Relaxed point defects in S3Pb2Li2 (R-3m)

Each is one defect in a periodic cell, named by the atoms that it adds and removes. Nearby atoms may have rearranged, and its site needn't be the most stable one. Unless it was free, the lattice is the bulk crystal's, which may come from another functional.

One S vacancy (Li14Pb14S20, charge +2), loosely relaxed in r2SCAN+rVV10:
48
Lattice="8.2746 7.166 0 -2.0687 10.7491 0 0 4.7774 10.3048" pbc="T T T"
S 2.027 3.59 0.006
Pb 2.074 5.966 1.611
Pb 4.14 9.569 1.718
Pb 2.092 13.104 1.711
Pb 6.172 13.152 1.706
Pb 0.008 2.394 1.811
Pb 0.001 9.571 1.821
Pb 4.143 16.728 1.878
S 0.008 4.585 3.437
S 1.895 8.452 3.459
S 4.133 11.944 3.526
S 2.261 15.597 3.517
S 6.143 8.332 3.602
S 0.01 11.965 3.555
S 6.218 15.58 3.607
Li -0.056 7.108 4.259
Li 4.031 7.181 4.289
Li 6.155 10.714 4.295
Li 2.076 10.799 4.309
Li 0.084 14.34 4.258
Li 4.251 14.276 4.33
Li 6.198 17.995 4.357
Li 0.001 4.697 5.943
Li 1.949 8.416 5.972
Li 6.117 8.354 6.042
Li 4.123 11.894 5.993
Li 0.042 11.978 6.008
Li 2.167 15.512 6.012
Li 6.254 15.581 6.04
S -0.02 7.114 6.694
S 6.19 10.728 6.748
S 0.055 14.358 6.699
S 3.944 7.097 6.785
S 2.066 10.748 6.777
S 4.301 14.242 6.846
S 6.19 18.103 6.866
Pb 2.06 5.961 8.417
Pb 6.201 13.122 8.468
Pb 6.191 20.306 8.492
Pb 0.03 9.544 8.591
Pb 4.111 9.586 8.583
Pb 2.051 13.128 8.582
Pb 4.118 16.73 8.695
S 0.021 11.919 10.285
S 4.133 11.933 10.287
S 2.074 15.539 10.304
S 6.177 15.553 10.301
S 4.17 19.104 10.279

One S vacancy (Li14Pb14S20), loosely relaxed in r2SCAN+rVV10:
48
Lattice="8.2746 7.166 0 -2.0687 10.7491 0 0 4.7774 10.3048" pbc="T T T"
S 2.049 3.547 0.002
S -0.027 7.202 0.002
S 4.17 7.174 -0.001
S 2.025 10.742 0.001
S 6.222 10.715 0.004
S 4.154 14.368 0.003
Pb 0.017 2.26 1.659
Pb 4.12 9.546 1.744
Pb -0.081 9.625 1.668
Pb 6.212 13.134 1.749
Pb 4.267 16.787 1.687
Pb 2.068 5.97 1.753
Pb 2.085 13.163 1.756
S 0 4.767 3.513
S 2.037 8.357 3.504
S 6.208 8.351 3.538
S 0.006 11.953 3.542
S 4.134 11.954 3.55
S 2.057 15.532 3.547
S 6.201 15.531 3.548
Li -0.009 7.17 4.28
Li 4.135 7.162 4.292
Li 2.061 10.741 4.284
Li 6.206 10.736 4.277
Li -0.012 14.33 4.287
Li 4.141 14.356 4.301
Li 6.217 17.917 4.316
Li -0.02 4.777 5.98
Li 2.058 8.339 5.992
Li 6.208 8.363 6.011
Li -0.006 11.957 6.019
Li 4.14 11.951 6.01
Li 2.062 15.527 6.005
Li 6.211 15.526 6.017
S 0 7.162 6.746
S 2.067 10.741 6.743
S 4.136 7.158 6.751
S 6.193 10.74 6.752
S -0.009 14.34 6.759
S 4.166 14.335 6.79
S 6.198 17.932 6.782
Pb 4.122 9.53 8.544
Pb -0.012 9.562 8.549
Pb 1.938 5.907 8.608
Pb 2.072 13.147 8.559
Pb 6.284 13.066 8.634
Pb 4.129 16.731 8.552
Pb 6.179 20.424 8.64

One S vacancy (Li14Pb14S20, charge +1, atomic moments summing to 0.4 μB), loosely relaxed in r2SCAN+rVV10:
48
Lattice="8.2746 7.166 0 -2.0687 10.7491 0 0 4.7774 10.3048" pbc="T T T"
S 2.033 3.573 0.007
S 2.047 10.757 0.005
S 6.194 10.755 0.004
Pb 0.013 2.33 1.742
Pb 2.075 5.98 1.664
Pb -0.04 9.604 1.749
Pb 4.127 9.561 1.73
Pb 2.089 13.138 1.731
Pb 6.179 13.155 1.724
Pb 4.184 16.757 1.795
S -0.002 4.671 3.471
S 1.948 8.416 3.472
S 0.005 11.971 3.547
S 4.13 11.955 3.541
S 2.17 15.577 3.525
S 6.168 8.345 3.577
S 6.207 15.561 3.581
Li -0.039 7.141 4.27
Li 4.068 7.183 4.295
Li 6.173 10.727 4.289
Li 2.064 10.779 4.296
Li 4.2 14.318 4.321
Li 0.044 14.35 4.271
Li 6.205 17.966 4.339
Li -0.011 4.737 5.964
Li 1.992 8.389 5.979
Li 6.151 8.357 6.031
Li 4.126 11.926 6.005
Li 0.017 11.979 6.011
Li 2.125 15.524 6.004
Li 6.231 15.568 6.031
S -0.014 7.144 6.72
S 0.027 14.361 6.725
S 4.021 7.129 6.773
S 6.188 10.738 6.752
S 2.061 10.751 6.759
S 4.243 14.29 6.829
S 6.194 18.034 6.829
Pb 2.006 5.942 8.5
Pb 0.008 9.56 8.57
Pb 4.111 9.571 8.57
Pb 2.061 13.139 8.572
Pb 6.233 13.094 8.552
Pb 4.123 16.737 8.634
Pb 6.177 20.366 8.564
S 0.001 11.947 10.298
S 4.142 11.953 10.296
S 4.157 19.127 10.298
